Relaxed crystal structures

CrNiP (Pnma), relaxed in PBE:
{"group": "Pnma", "cell": {"a": 5.726, "b": 3.527, "c": 6.856}, "sites": [["Cr", "4c", 0.0275, 0.25, 0.6699], ["Ni", "4c", 0.1422, 0.25, 0.0654], ["P", "4c", 0.7559, 0.25, 0.1258]]}

Cr3Mn3BP2 (P-62m), relaxed in PBE:
{"group": "P-62m", "cell": {"a": 6.122, "c": 3.083}, "sites": [["Mn", "3g", 0.6088, 0, 0.5], ["Cr", "3f", 0.2453, 0, 0], ["P", "2c", "1/3", "2/3", 0], ["B", "1b", 0, 0, 0.5]]}
